Relaxed structures: Zr2ZnO

In Zr2ZnO, a fraction x of the O atoms was replaced by N. Every composition used one cell of 8 atoms with 2 of these sites, and the atoms and the lattice relaxed.

Zr2ZnO (Cmcm), relaxed in optPBE-vdW (VASP):
{"group": "Cmcm", "cell": {"a": 3.253, "b": 17.645, "c": 4.39}, "sites": [["O", "4c", 0, 0.3007, 0.25], ["Zn", "4c", 0, 0.4593, 0.75], ["Zr", "4c", 0, 0.1017, 0.75], ["Zr", "4c", 0, 0.2965, 0.75]]}

Zr4Zn2ON (Amm2), relaxed in PBEsol (our DFT code):
{"group": "Amm2", "cell": {"a": 4.378, "b": 3.248, "c": 17.005}, "sites": [["N", "2b", 0.5, 0, 0.6976], ["O", "2a", 0, 0, 0.3014], ["Zn", "2a", 0, 0, 0.5396], ["Zn", "2b", 0.5, 0, 0.4596], ["Zr", "2a", 0, 0, 0.7075], ["Zr", "2a", 0, 0, 0.899], ["Zr", "2b", 0.5, 0, 0.1056], ["Zr", "2b", 0.5, 0, 0.2897]]}

Zr4Zn2ON (Amm2), relaxed in optPBE-vdW (VASP):
{"group": "Amm2", "cell": {"a": 4.433, "b": 3.29, "c": 17.353}, "sites": [["N", "2a", 0, 0, 0.3015], ["O", "2b", 0.5, 0, 0.6995], ["Zn", "2a", 0, 0, 0.5408], ["Zn", "2b", 0.5, 0, 0.46], ["Zr", "2a", 0, 0, 0.7098], ["Zr", "2a", 0, 0, 0.8936], ["Zr", "2b", 0.5, 0, 0.1008], ["Zr", "2b", 0.5, 0, 0.294]]}

Zr4Zn2ON (Amm2), relaxed in HSE06 (our DFT code):
{"group": "Amm2", "cell": {"a": 4.387, "b": 3.263, "c": 17.313}, "sites": [["N", "2a", 0, 0, 0.3012], ["O", "2b", 0.5, 0, 0.6998], ["Zn", "2a", 0, 0, 0.5398], ["Zn", "2b", 0.5, 0, 0.4612], ["Zr", "2a", 0, 0, 0.7108], ["Zr", "2a", 0, 0, 0.892], ["Zr", "2b", 0.5, 0, 0.102], ["Zr", "2b", 0.5, 0, 0.2932]]}

Zr2ZnN (Cmcm), relaxed in optPBE-vdW (VASP):
{"group": "Cmcm", "cell": {"a": 3.293, "b": 17.231, "c": 4.48}, "sites": [["N", "4c", 0, 0.3022, 0.25], ["Zn", "4c", 0, 0.4599, 0.75], ["Zr", "4c", 0, 0.1064, 0.75], ["Zr", "4c", 0, 0.2903, 0.75]]}
